Relaxed surfaces of HfMoP (P-62m)

Miller indices refer to the conventional cell with roughly a = 6.9 Å, c = 3.4 Å. A slab's termination, or an adsorbate's site, needn't be the most stable one. Unless it was free, the lattice is the bulk crystal's, which may come from another functional.

A (10-10) slab (9 Hf, 9 Mo and 9 P atoms), relaxed in r2SCAN:
27
Lattice="3.4048 0 0 0 6.9028 0 0 0 31.771" pbc="T T F"
Hf 0 4.925 7.688
P 1.702 0.048 7.976
Mo 1.702 2.606 8.361
P 0 3.402 9.87
Mo 1.702 5.194 9.934
Hf 0 0.67 9.954
Mo 1.702 2.58 11.408
P 1.702 6.898 11.916
Hf 0 4.817 12.311
Hf 0 1.383 13.485
P 1.702 3.432 13.892
Mo 1.702 6.011 14.373
Mo 1.702 1.725 15.885
Hf 0 4.102 15.885
P 0 6.881 15.885
Mo 1.702 6.011 17.398
P 1.702 3.432 17.879
Hf 0 1.383 18.286
Hf 0 4.817 19.46
P 1.702 6.898 19.855
Mo 1.702 2.58 20.363
Hf 0 0.67 21.817
Mo 1.702 5.194 21.837
P 0 3.402 21.9
Mo 1.702 2.606 23.41
P 1.702 0.048 23.795
Hf 0 4.925 24.083

A (11-21) slab (15 Hf, 15 Mo and 15 P atoms), relaxed in r2SCAN with the first 13 atoms held:
45
Lattice="7.6969 0 0 -1.5892 7.531 0 0 0 25.9074" pbc="T T F"
P 3.012 3.714 11.136
Mo 4.548 5.608 11.122
P 6.861 2.133 12.348
P 0.67 7.153 12.348
Hf 4.861 0.325 12.584
Hf -0.685 4.824 12.584
Mo 4.548 3.208 12.961
Mo 2.2 5.113 12.961
Hf 1.766 2.177 13.088
Mo 6.054 7.465 13.546
P 4.519 5.572 13.56
P 3.765 1.479 14.772
P 0.67 3.99 14.772
P 5.308 3.276 7.563
P 2.109 5.87 7.563
Hf 4.047 0.945 7.882
Hf 0.089 4.155 7.882
Mo 6.943 1.364 8.215
Mo -0.099 7.075 8.215
P 1.582 1.95 8.325
Hf 4.809 5.93 8.255
Mo 3.063 3.776 8.665
P 5.372 0.223 9.952
P -0.891 5.302 9.952
Hf 5.511 2.883 10.211
Hf 1.683 5.988 10.211
Mo 3.023 1.355 10.495
Mo 0.702 3.238 10.495
Hf 0.279 0.344 10.669
Hf 6.336 2.189 15.034
Hf 0.834 6.652 15.034
Mo 6.043 5.049 15.416
Mo 3.692 6.955 15.416
Hf 3.264 4.025 15.551
P 6.035 7.441 15.943
Mo 1.457 1.796 15.959
Hf 3.871 1.057 17.326
Hf 0.235 4.006 17.326
P 5.268 3.336 17.414
P 2.177 5.843 17.414
Mo 6.787 1.29 17.731
Mo -0.139 6.907 17.731
Hf 4.838 5.965 17.787
Mo 2.914 3.593 18.271
P 1.406 1.734 18.456

A (20-21) slab (15 Hf, 15 Mo and 15 P atoms), relaxed in r2SCAN with the first 16 atoms held:
45
Lattice="6.9028 0 0 3.4514 9.0613 0 0 0 25.5452" pbc="T T F"
Mo 5.157 6.397 11.306
Hf 5.513 3.529 11.993
P 6.903 1.209 12.055
Mo 4.324 0.892 12.417
Mo 7.776 5.399 12.443
P 6.903 7.676 12.43
Hf 9.683 7.676 12.43
P 3.451 5.082 12.804
Hf 2.061 2.762 12.867
Mo 5.157 8.956 13.553
Hf 5.513 6.088 14.239
P 6.903 3.768 14.301
P 3.451 1.174 14.676
Hf 6.231 1.174 14.676
Mo 4.324 3.45 14.663
Mo 7.776 7.958 14.689
P 3.395 5.019 7.639
Hf 9.062 7.36 7.682
P 6.935 2.535 7.865
Mo 0.809 0.276 8.047
Mo 7.804 4.841 7.998
Hf 2.733 2.48 8.127
P 6.818 8.916 8.186
Hf 5.405 6.618 8.411
Mo 5.182 3.854 9.031
Hf 5.483 0.982 9.671
P 3.455 7.699 9.851
Mo 7.789 7.381 10.145
Mo 7.775 2.842 10.204
P 6.891 5.122 10.197
Hf 2.773 5.071 10.256
Hf 2.051 0.192 10.595
P 3.472 2.505 10.589
P 3.481 7.653 15.015
Hf 8.921 5.34 15.091
Mo 1.747 2.522 15.888
Hf 5.439 8.727 16.465
P 6.851 6.404 16.707
Hf 6.287 3.808 16.8
Mo 4.41 1.398 16.867
Mo 4.217 5.957 16.868
P 3.635 3.587 17.07
Hf 9.065 7.973 17.178
P 6.878 1.241 17.283
Mo 1.965 5.116 17.79

A (11-20) slab (9 Hf, 9 Mo and 9 P atoms), relaxed in r2SCAN with the first 9 atoms held:
27
Lattice="3.4048 0 0 0 11.956 0 0 0 24.5214" pbc="T T F"
Mo 1.702 5.978 10.951
Hf 0 3.571 11.307
Hf 0 8.385 11.307
Hf 0 0 12.026
P 1.702 1.993 12.697
P 0 5.978 12.697
P 1.702 9.963 12.697
Mo 1.702 4.466 13.57
Mo 1.702 7.49 13.57
Mo 1.702 0 7.518
Hf 0 2.28 7.921
Hf 0 9.676 7.921
Hf 0 5.978 8.773
P 0 0 9.249
P 1.702 3.971 9.223
P 1.702 7.985 9.223
Mo 1.702 1.529 10.092
Mo 1.702 10.427 10.092
Mo 1.702 0 14.445
Hf 0 2.358 14.738
Hf 0 9.598 14.738
Hf 0 5.978 15.458
P 1.702 3.946 16.106
P 1.702 8.01 16.106
P 0 0 16.359
Mo 1.702 1.616 16.878
Mo 1.702 10.34 16.878

A (10-11) slab (12 Hf, 12 Mo and 12 P atoms), relaxed in r2SCAN with the first 14 atoms held:
36
Lattice="6.9028 0 0 3.4514 6.8796 0 0 0 26.5466" pbc="T T F"
Mo 0.873 1.214 11.207
P 3.451 0.796 11.445
Hf 2.78 3.37 11.938
P 6.903 3.37 11.938
P 3.451 5.944 12.431
Mo 7.776 5.526 12.669
Hf 5.513 1.278 13.129
Mo 5.157 4.213 13.417
Hf 2.061 0.268 13.705
Mo 7.776 2.899 14.165
P 3.451 2.481 14.403
Hf 2.78 5.055 14.896
P 6.903 5.055 14.896
P 6.903 0.75 15.39
Mo 5.291 0.673 7.753
Hf 5.51 3.607 7.995
P 6.816 5.954 8.305
Mo 4.305 6.428 8.385
P 7.107 1.774 8.86
Hf 2.87 1.599 9.046
P 3.367 4.262 9.281
Mo 7.785 3.892 9.728
Hf 8.926 6.49 10.19
Mo 5.175 2.524 10.458
Hf 5.481 5.465 10.746
Mo 4.329 0.338 15.657
Hf 5.464 2.977 16.07
Mo 5.172 5.88 16.366
Hf 2.021 1.949 16.71
Mo 7.801 4.579 17.102
P 3.353 4.196 17.57
Hf 9.695 6.872 17.736
P 6.975 6.795 17.949
Mo 4.38 2.073 18.417
P 6.831 2.494 18.404
Hf 5.605 4.748 18.747

A (21-31) slab (18 Hf, 18 Mo and 18 P atoms), relaxed in r2SCAN with the first 18 atoms held:
54
Lattice="7.6969 0 0 -0.083 9.696 0 0 0 25.5633" pbc="T T F"
Hf 5.505 3.84 11.265
Mo 4.548 6.638 11.536
Mo 0.694 4.214 11.558
P 5.355 1.176 11.71
Mo 3.042 2.37 12.034
P 3.012 4.808 12.023
P 0.67 8.441 12.337
Hf 0.26 1.404 12.415
Hf 3.272 9.181 12.39
Hf 7.012 6.244 13.148
Mo 2.2 6.618 13.441
Mo 6.054 9.043 13.419
P 6.861 3.58 13.592
Mo 4.548 4.774 13.917
P 4.519 7.212 13.906
P 2.259 1.149 14.22
Hf 4.861 1.889 14.272
Hf 1.766 3.808 14.298
Hf 2.5 8.657 7.692
Mo 1.777 1.81 7.84
P 0.188 0.119 7.954
P 2.068 6.048 8.003
Mo 5.526 8.924 8.005
Mo 7.593 7.381 8.329
P 5.281 3.551 8.619
Hf 0.106 4.362 8.736
Hf 4.748 6.258 8.678
Hf 4.014 1.357 9.465
Mo 6.899 1.741 9.58
Mo 3.039 4.232 9.625
P 3.788 8.417 9.886
P 1.513 2.413 10.102
Mo 1.438 9.647 10.144
P 6.813 6.049 10.449
Hf 1.694 6.787 10.548
Hf 6.357 8.721 10.565
Hf 0.834 8.646 15.004
Mo 7.637 1.737 15.275
Mo 3.708 9.015 15.34
P 0.697 5.959 15.433
P 6.025 9.619 15.733
Mo 6.119 7.2 15.756
Hf 6.367 4.274 16.174
P 3.749 3.572 16.257
Hf 3.267 6.234 16.251
Hf 2.362 1.374 16.802
Mo 5.287 1.672 17.137
Mo 1.384 4.122 17.094
P 2.15 8.463 17.407
Mo 7.504 9.545 17.604
P 7.626 2.31 17.712
Hf 0.23 6.68 17.842
Hf 4.847 8.62 17.91
P 5.389 6.079 17.963

A (30-31) slab (18 Hf, 18 Mo and 18 P atoms), relaxed in r2SCAN with the first 21 atoms held:
54
Lattice="6.9028 0 0 3.4514 11.8352 0 0 0 25.3188" pbc="T T F"
Mo 1.706 1.388 10.94
P 6.903 5.333 10.94
P 3.451 9.278 10.94
Mo 4.324 5.09 11.355
Hf 2.061 7.012 11.441
P 3.451 2.858 11.799
Hf 6.231 2.858 11.799
Mo 4.324 0.625 12.244
Hf 5.513 10.538 12.157
P 6.903 0.382 12.659
Mo 1.706 4.327 12.659
P 6.903 8.272 12.659
Mo 4.324 8.029 13.074
Hf 8.964 9.951 13.161
P 3.451 5.796 13.519
Hf 6.231 5.796 13.519
Hf 2.061 1.642 13.877
Mo 4.324 3.563 13.964
P 6.903 3.32 14.379
Mo 8.609 7.265 14.379
P 6.903 11.21 14.379
P 3.376 11.11 7.636
Mo 7.878 11.091 7.986
Hf 1.996 1.049 8.159
P 6.949 8.846 8.269
Hf 2.726 8.741 8.571
Hf 5.565 4.639 8.859
Mo 7.699 6.622 8.895
P 3.378 6.236 9.123
P 6.854 2.361 9.223
Mo 5.186 10.341 9.185
Mo 4.302 2.184 9.618
Hf 1.995 4.027 9.743
P 6.928 11.778 10.09
Hf 9.662 11.752 10.158
Hf 5.495 7.611 10.356
Mo 7.769 9.531 10.525
Mo 4.333 10.972 14.824
Hf 5.472 1.063 14.851
P 3.462 8.729 15.212
Hf 6.232 8.742 15.171
Hf 1.99 4.623 15.594
Mo 4.304 6.51 15.702
P 6.857 6.302 16.098
Mo 8.678 10.249 16.149
P 3.404 2.406 16.271
Hf 5.535 4.042 16.447
Mo 0.751 1.941 16.488
Hf 6.305 11.726 16.812
Hf 8.912 7.616 17.156
P 3.67 11.443 17.199
Mo 4.506 9.238 17.332
Mo 5.454 1.314 17.532
P 6.898 9.338 17.721
